Relaxed structures from a DFT study of gaseous 1,3,5-C6H3F3; name: 1,3,5-trifluorobenzene

They can include metastable forms and fragments. An ion may have rearranged or come apart. Learned potentials proposed many of the starting structures.

The neutral form of the molecule with SMILES Fc1cc(F)cc(F)c1 (6 C, 3 F and 3 H atoms, singlet), relaxed in ωB97X-D3(BJ):
12
pbc="F F F"
F 2.553 -0.878 0.125
C 1.285 -0.442 0.063
C 1.058 0.923 0.071
C -0.261 1.335 0.005
F -0.519 2.652 0.01
C -1.328 0.457 -0.066
C -1.024 -0.893 -0.068
F -2.035 -1.774 -0.136
C 0.27 -1.38 -0.004
H 1.873 1.633 0.125
H -2.349 0.809 -0.118
H 0.477 -2.441 -0.007

The cation of the molecule with SMILES Fc1cc(F)cc(F)c1 (6 C, 3 F and 3 H atoms, charge +1, doublet), relaxed in ωB97X-D3(BJ):
12
pbc="F F F"
F 2.492 -0.867 0.13
C 1.274 -0.441 0.066
C 1.069 0.961 0.081
C -0.223 1.378 0.012
F -0.529 2.65 0.018
C -1.309 0.453 -0.068
C -1.028 -0.945 -0.077
F -2.052 -1.756 -0.151
C 0.245 -1.416 -0.013
H 1.908 1.644 0.143
H -2.333 0.811 -0.122
H 0.485 -2.472 -0.02

The anion of the molecule with SMILES Fc1cc(F)cc(F)c1 (6 C, 3 F and 3 H atoms, charge -1, doublet), relaxed in ωB97X-D3(BJ):
12
pbc="F F F"
F 1.95 -1.917 0.042
C 0.946 -0.99 0.491
C 1.32 0.392 0.35
C 0.37 1.297 -0.021
F 0.714 2.629 -0.065
C -0.965 0.987 -0.327
C -1.272 -0.379 -0.238
F -2.577 -0.73 -0.502
C -0.396 -1.359 0.125
H 2.319 0.729 0.603
H -1.677 1.727 -0.662
H -0.733 -2.387 0.203

The neutral form of the molecule with SMILES Fc1c[c]cc(F)c1 (6 C, 2 F and 3 H atoms, doublet), relaxed in ωB97X-D3(BJ):
11
pbc="F F F"
F 2.411 0.919 -0.261
C 1.211 0.344 -0.076
C 1.154 -0.913 0.515
C -0.113 -1.415 0.66
C -1.292 -0.821 0.294
C -1.149 0.434 -0.287
F -2.251 1.096 -0.677
C 0.082 1.036 -0.485
H 2.056 -1.427 0.824
H -2.27 -1.266 0.433
H 0.16 2.013 -0.942

The cation of the molecule with SMILES Fc1c[c]cc(F)c1 (6 C, 2 F and 3 H atoms, charge +1, singlet), relaxed in ωB97X-D3(BJ):
11
pbc="F F F"
F 2.398 0.898 -0.185
C 1.208 0.403 0.028
C 1.169 -0.905 0.627
C -0.106 -1.231 0.607
C -1.323 -0.876 0.25
C -1.14 0.385 -0.417
F -2.233 1.017 -0.754
C 0.089 1.025 -0.507
H 2.056 -1.523 0.708
H -2.29 -1.187 0.628
H 0.172 1.993 -0.986

The anion of the molecule with SMILES Fc1c[c]cc(F)c1 (6 C, 2 F and 3 H atoms, charge -1, singlet), relaxed in ωB97X-D3(BJ):
11
pbc="F F F"
F 2.162 1.271 0.718
C 1.066 0.501 0.389
C 1.038 -0.836 0.738
C -0.055 -1.679 0.426
C -1.099 -1.021 -0.266
C -1.04 0.319 -0.597
F -2.092 0.908 -1.269
C 0.037 1.134 -0.288
H 1.909 -1.22 1.271
H -2 -1.559 -0.566
H 0.071 2.183 -0.555

The neutral form of the molecule with SMILES Fc1[c]c(F)cc(F)c1 (6 C, 3 F and 2 H atoms, doublet), relaxed in ωB97X-D3(BJ):
11
pbc="F F F"
F 2.427 -1.47 0.168
C 1.243 -0.853 0.095
C 0.073 -1.564 0.149
C -1.158 -0.967 0.079
F -2.278 -1.694 0.135
C -1.243 0.413 -0.052
C -0.053 1.12 -0.108
F -0.115 2.454 -0.238
C 1.198 0.529 -0.037
H -2.201 0.913 -0.108
H 2.105 1.118 -0.083

The cation of the molecule with SMILES Fc1[c]c(F)cc(F)c1 (6 C, 3 F and 2 H atoms, charge +1, triplet), relaxed in ωB97X-D3(BJ):
11
pbc="F F F"
F -2.007 -2.013 0.083
C -1.068 -1.113 0.043
C 0.287 -1.522 -0.015
C 1.399 -0.647 -0.061
F 2.601 -1.143 -0.112
C 1.156 0.694 -0.045
C -0.206 1.095 0.01
F -0.446 2.364 0.023
C -1.329 0.225 0.054
H 1.948 1.435 -0.075
H -2.336 0.626 0.095

The anion of the molecule with SMILES Fc1[c]c(F)cc(F)c1 (6 C, 3 F and 2 H atoms, charge -1, singlet), relaxed in ωB97X-D3(BJ):
11
pbc="F F F"
F 2.081 -1.389 1.321
C 0.973 -0.841 0.68
C -0.13 -1.634 0.474
C -1.113 -0.922 -0.169
F -2.315 -1.557 -0.468
C -1.081 0.411 -0.587
C 0.087 1.095 -0.317
F 0.191 2.408 -0.699
C 1.154 0.497 0.324
H -1.913 0.889 -1.091
H 2.067 1.042 0.532
